Relaxed structures: R-3m Sb(0001) on Cmcm ZrSi2(010)

5 cells of Sb(0001) on 6 of ZrSi2(010), with [10-10] along [100]; the film is strained by +1.5% and −1.8% in the plane and +0.2% along its normal. The learned potential PET-MAD placed the film on the substrate, for up to three pairs of terminations. DFT then relaxed up to 6 Å on each side of the interface, with the rest of the substrate held and the rest of the film rigid, and the same atoms of each slab alone.

The interface (Sb40Si48Zr24), relaxed in r2SCAN+rVV10:
112
Lattice="0 7.3641 0 -10.9909 -3.682 0 0 0 40.96" pbc="T T F"
Si -10.08 -1.846 6.598
Si -6.416 -1.846 6.598
Si -8.241 0.001 6.599
Si -4.578 0.001 6.599
Si -0.914 0.001 6.599
Si -10.08 1.836 6.598
Si -6.416 1.836 6.598
Si -2.753 1.836 6.598
Si -8.241 3.683 6.599
Si -4.578 3.683 6.599
Si -0.914 3.683 6.599
Si -2.753 5.518 6.598
Zr -8.245 -1.844 8.772
Zr -8.245 1.838 8.772
Zr -4.581 1.838 8.772
Zr -0.917 1.838 8.772
Zr -4.581 5.52 8.772
Zr -0.917 5.52 8.772
Si -10.076 -0.002 9.514
Si -6.413 -0.002 9.514
Si -2.749 -0.002 9.514
Si -10.076 3.68 9.514
Si -6.413 3.68 9.514
Si -2.749 3.68 9.514
Si -8.243 0 11.073
Si -4.58 0 11.073
Si -0.916 0 11.073
Si -8.243 3.682 11.073
Si -4.58 3.682 11.073
Si -0.916 3.682 11.073
Zr -10.075 -1.841 11.868
Zr -6.411 -1.841 11.868
Zr -10.075 1.841 11.868
Zr -6.411 1.841 11.868
Zr -2.748 1.841 11.868
Zr -2.748 5.523 11.868
Si -8.243 -1.841 14.006
Si -10.075 0 14.004
Si -6.411 0 14.004
Si -2.748 0 14.004
Si -8.243 1.841 14.006
Si -4.58 1.841 14.006
Si -0.916 1.841 14.006
Si -10.075 3.682 14.004
Si -6.411 3.682 14.004
Si -2.748 3.682 14.004
Si -4.58 5.523 14.006
Si -0.916 5.523 14.006
Zr -8.234 0.001 16.148
Zr -4.581 -0.01 16.148
Zr -0.921 -0.004 16.131
Zr -0.92 3.702 16.139
Zr -8.235 3.694 16.153
Zr -4.578 3.703 16.153
Si -10.037 -1.833 16.94
Si -6.43 1.838 16.938
Si -2.761 1.841 16.867
Si -10.098 1.863 16.997
Si -6.402 -1.827 17.077
Si -2.748 5.549 17.078
Si -0.932 1.837 18.331
Si -4.584 1.859 18.388
Si -8.244 1.848 18.512
Si -8.252 -1.802 18.59
Si -0.908 5.564 18.624
Si -4.571 5.541 18.66
Zr -10.11 0.003 19.131
Zr -6.434 3.649 19.235
Zr -2.726 3.637 19.214
Zr -10.081 3.751 19.235
Zr -6.405 0.046 19.307
Zr -2.769 0.101 19.304
Sb -0.814 1.875 21.019
Sb -4.687 1.829 21.074
Sb -8.861 1.091 21.595
Sb -6.265 5.245 21.703
Sb -2.217 5.196 21.832
Sb -8.827 3.896 21.956
Sb -6.563 0.297 23.177
Sb -2.409 0.362 23.183
Sb -0.038 3.928 23.343
Sb -4.306 3.969 23.387
Sb -0.112 6.447 25.208
Sb -4.411 -0.962 25.258
Sb -8.802 -0.904 25.355
Sb -2.205 2.746 25.407
Sb -6.619 2.766 25.398
Sb -6.629 -2.114 26.879
Sb -8.827 1.568 26.879
Sb -4.431 1.568 26.879
Sb -0.035 1.568 26.879
Sb -2.233 5.251 26.879
Sb -6.629 0.325 29.143
Sb -2.233 0.325 29.143
Sb -8.827 4.007 29.143
Sb -4.431 4.007 29.143
Sb -0.035 4.007 29.143
Sb -8.827 -0.875 30.635
Sb -4.431 -0.875 30.635
Sb -6.629 2.807 30.635
Sb -2.233 2.807 30.635
Sb -0.035 6.489 30.635
Sb -6.629 -2.057 32.964
Sb -8.827 1.625 32.964
Sb -4.431 1.625 32.964
Sb -0.035 1.625 32.964
Sb -2.233 5.307 32.964
Sb -6.63 0.426 34.468
Sb -2.233 0.426 34.468
Sb -8.828 4.108 34.468
Sb -4.432 4.108 34.468
Sb -0.035 4.108 34.468

The strained slab of R-3m Sb(0001) alone (Sb40), relaxed in r2SCAN+rVV10:
40
Lattice="0 7.3641 0 -10.9909 -3.682 0 0 0 26.88" pbc="T T F"
Sb -6.63 -2.12 6.98
Sb -8.828 1.563 6.983
Sb -4.432 1.563 6.981
Sb -0.036 1.562 6.981
Sb -2.233 5.245 6.981
Sb -6.633 0.362 8.5
Sb -2.237 0.363 8.5
Sb -8.832 4.046 8.5
Sb -4.434 4.045 8.5
Sb -0.038 4.044 8.5
Sb -8.834 -0.824 10.807
Sb -4.437 -0.824 10.806
Sb -6.636 2.858 10.806
Sb -2.239 2.858 10.806
Sb -0.041 6.54 10.806
Sb -6.638 -2.017 12.314
Sb -8.836 1.666 12.314
Sb -4.439 1.666 12.314
Sb -0.043 1.666 12.314
Sb -2.241 5.348 12.314
Sb -6.638 0.422 14.577
Sb -2.241 0.422 14.577
Sb -8.836 4.104 14.577
Sb -4.439 4.104 14.577
Sb -0.043 4.104 14.577
Sb -8.836 -0.778 16.07
Sb -4.439 -0.778 16.07
Sb -6.638 2.904 16.07
Sb -2.241 2.904 16.07
Sb -0.043 6.586 16.07
Sb -6.638 -1.96 18.398
Sb -8.836 1.722 18.398
Sb -4.439 1.722 18.398
Sb -0.043 1.722 18.398
Sb -2.241 5.404 18.398
Sb -6.638 0.523 19.903
Sb -2.242 0.523 19.903
Sb -8.837 4.205 19.903
Sb -4.44 4.205 19.903
Sb -0.044 4.205 19.903

The interface (Sb40Si48Zr24), relaxed in r2SCAN+rVV10:
112
Lattice="0 7.3641 0 -10.9909 -3.682 0 0 0 40.96" pbc="T T F"
Si -8.246 -1.843 6.521
Si -8.246 1.839 6.521
Si -4.582 1.839 6.521
Si -0.919 1.839 6.521
Si -4.582 5.521 6.521
Si -0.919 5.521 6.521
Zr -10.078 -0.001 7.109
Zr -6.414 -0.001 7.109
Zr -2.751 -0.001 7.109
Zr -10.078 3.681 7.109
Zr -6.414 3.681 7.109
Zr -2.751 3.681 7.109
Si -10.075 -1.84 9.224
Si -6.412 -1.84 9.224
Si -8.245 0.001 9.227
Si -4.581 0.001 9.227
Si -0.918 0.001 9.227
Si -10.075 1.842 9.224
Si -6.412 1.842 9.224
Si -2.748 1.842 9.224
Si -8.245 3.683 9.227
Si -4.581 3.683 9.227
Si -0.918 3.683 9.227
Si -2.748 5.524 9.224
Zr -8.243 -1.841 11.375
Zr -8.243 1.841 11.375
Zr -4.58 1.841 11.375
Zr -0.916 1.841 11.375
Zr -4.58 5.523 11.375
Zr -0.916 5.523 11.375
Si -10.075 0 12.169
Si -6.411 0 12.169
Si -2.748 0 12.169
Si -10.075 3.682 12.169
Si -6.411 3.682 12.169
Si -2.748 3.682 12.169
Si -8.243 0 13.71
Si -4.58 0 13.71
Si -0.916 0 13.71
Si -8.243 3.682 13.71
Si -4.58 3.682 13.71
Si -0.916 3.682 13.71
Zr -10.075 -1.841 14.505
Zr -6.411 -1.841 14.505
Zr -10.075 1.841 14.505
Zr -6.411 1.841 14.505
Zr -2.748 1.841 14.505
Zr -2.748 5.523 14.505
Si -8.251 -1.842 16.666
Si -10.075 0 16.671
Si -6.403 0.003 16.657
Si -2.739 0.001 16.688
Si -8.248 1.841 16.671
Si -4.58 1.841 16.667
Si -0.92 1.837 16.689
Si -10.087 3.685 16.691
Si -6.425 3.685 16.659
Si -2.753 3.685 16.67
Si -4.576 5.522 16.67
Si -0.916 5.519 16.692
Zr -8.26 0.003 18.743
Zr -4.557 3.686 18.747
Zr -4.58 0.022 18.828
Zr -8.244 3.699 18.83
Zr -0.919 3.666 18.779
Zr -0.917 0.034 18.908
Si -6.402 -1.831 19.243
Si -6.416 1.857 19.266
Si -10.083 1.813 19.496
Si -2.736 5.5 19.499
Si -10.06 -1.829 19.714
Si -2.772 1.853 19.733
Sb -9.841 0.081 21.573
Sb -3.079 3.767 21.594
Sb -5.174 0.232 21.777
Sb -7.726 3.897 21.8
Sb -0.961 0.226 21.921
Sb -7.462 -0.905 23.163
Sb -5.455 2.763 23.204
Sb -3.127 -0.953 23.437
Sb -9.793 2.718 23.438
Sb -0.985 2.697 23.411
Sb -9.778 -2.182 25.443
Sb -3.154 1.502 25.431
Sb -7.552 1.548 25.522
Sb -5.381 5.235 25.524
Sb -0.972 5.212 25.569
Sb -9.766 0.362 27.036
Sb -5.37 0.362 27.036
Sb -0.973 0.362 27.036
Sb -7.568 4.044 27.036
Sb -3.171 4.044 27.036
Sb -7.568 -0.882 29.299
Sb -3.171 -0.882 29.299
Sb -9.766 2.8 29.299
Sb -5.369 2.8 29.299
Sb -0.973 2.8 29.299
Sb -9.766 -2.082 30.791
Sb -7.568 1.6 30.791
Sb -3.171 1.6 30.791
Sb -5.369 5.282 30.791
Sb -0.973 5.282 30.791
Sb -9.766 0.418 33.12
Sb -5.369 0.418 33.12
Sb -0.973 0.418 33.12
Sb -7.568 4.1 33.12
Sb -3.171 4.1 33.12
Sb -7.568 -0.781 34.625
Sb -3.172 -0.781 34.625
Sb -9.767 2.901 34.625
Sb -5.37 2.901 34.625
Sb -0.974 2.901 34.625

The interface (Sb40Si48Zr24), relaxed in r2SCAN+rVV10:
112
Lattice="0 7.3641 0 -10.9909 -3.682 0 0 0 40.96" pbc="T T F"
Zr -8.247 -0.001 6.612
Zr -4.583 -0.001 6.612
Zr -0.92 -0.001 6.612
Zr -8.247 3.681 6.612
Zr -4.583 3.681 6.612
Zr -0.92 3.681 6.612
Si -10.077 -1.844 6.949
Si -6.413 -1.844 6.949
Si -10.077 1.838 6.949
Si -6.413 1.838 6.949
Si -2.75 1.838 6.949
Si -2.75 5.52 6.949
Si -8.244 -1.842 8.636
Si -8.244 1.84 8.636
Si -4.581 1.84 8.636
Si -0.917 1.84 8.636
Si -4.581 5.522 8.636
Si -0.917 5.522 8.636
Zr -10.076 -0.002 9.544
Zr -6.413 -0.002 9.544
Zr -2.749 -0.002 9.544
Zr -10.076 3.68 9.544
Zr -6.413 3.68 9.544
Zr -2.749 3.68 9.544
Si -10.075 -1.841 11.655
Si -6.411 -1.841 11.655
Si -8.243 0 11.657
Si -4.58 0 11.657
Si -0.916 0 11.657
Si -10.075 1.841 11.655
Si -6.411 1.841 11.655
Si -2.748 1.841 11.655
Si -8.243 3.682 11.657
Si -4.58 3.682 11.657
Si -0.916 3.682 11.657
Si -2.748 5.523 11.655
Zr -8.243 -1.841 13.794
Zr -8.243 1.841 13.794
Zr -4.58 1.841 13.794
Zr -0.916 1.841 13.794
Zr -4.58 5.523 13.794
Zr -0.916 5.523 13.794
Si -10.075 0 14.589
Si -6.411 0 14.589
Si -2.748 0 14.589
Si -10.075 3.682 14.589
Si -6.411 3.682 14.589
Si -2.748 3.682 14.589
Si -8.243 0.01 16.144
Si -4.577 0.003 16.14
Si -0.92 -0.015 16.14
Si -8.243 3.659 16.141
Si -4.573 3.666 16.136
Si -0.915 3.683 16.139
Zr -10.061 -1.851 16.845
Zr -6.419 -1.856 16.824
Zr -10.091 1.842 16.94
Zr -6.398 1.844 16.94
Zr -2.716 1.839 16.923
Zr -2.775 5.516 16.916
Si -8.23 -1.783 19.04
Si -10.101 3.712 19.031
Si -6.381 3.718 19.016
Si -10.018 -0.013 19.067
Si -6.445 -0.024 19.067
Si -2.797 0.025 19.091
Si -0.829 1.932 19.064
Si -4.53 1.957 19.132
Si -2.688 3.699 19.083
Si -4.664 5.623 19.055
Si -0.972 5.641 19.127
Si -8.248 1.99 19.199
Sb -10.459 1.327 21.502
Sb -6.141 1.323 21.481
Sb -1.798 1.354 21.596
Sb -3.817 5.034 21.606
Sb -8.326 -2.329 21.682
Sb -10.627 -3.52 23.109
Sb -8.29 0.146 23.139
Sb -4.016 0.158 23.129
Sb -1.593 3.845 23.133
Sb -6.021 3.857 23.084
Sb -10.508 -1.028 25.296
Sb -6.111 -1.028 25.291
Sb -3.913 2.676 25.332
Sb -1.71 6.358 25.321
Sb -8.3 2.675 25.352
Sb -8.304 -2.204 26.852
Sb -10.502 1.478 26.852
Sb -6.106 1.478 26.852
Sb -1.709 1.478 26.852
Sb -3.908 5.16 26.852
Sb -10.502 -3.447 29.115
Sb -8.304 0.235 29.115
Sb -3.907 0.235 29.115
Sb -6.106 3.917 29.115
Sb -1.709 3.917 29.115
Sb -10.502 -0.965 30.608
Sb -6.106 -0.965 30.608
Sb -8.304 2.717 30.608
Sb -3.908 2.716 30.608
Sb -1.709 6.399 30.608
Sb -8.304 -2.147 32.936
Sb -10.502 1.535 32.936
Sb -6.106 1.535 32.936
Sb -1.709 1.535 32.936
Sb -3.907 5.217 32.936
Sb -10.503 -3.346 34.441
Sb -8.305 0.336 34.441
Sb -3.908 0.336 34.441
Sb -6.107 4.018 34.441
Sb -1.71 4.018 34.441
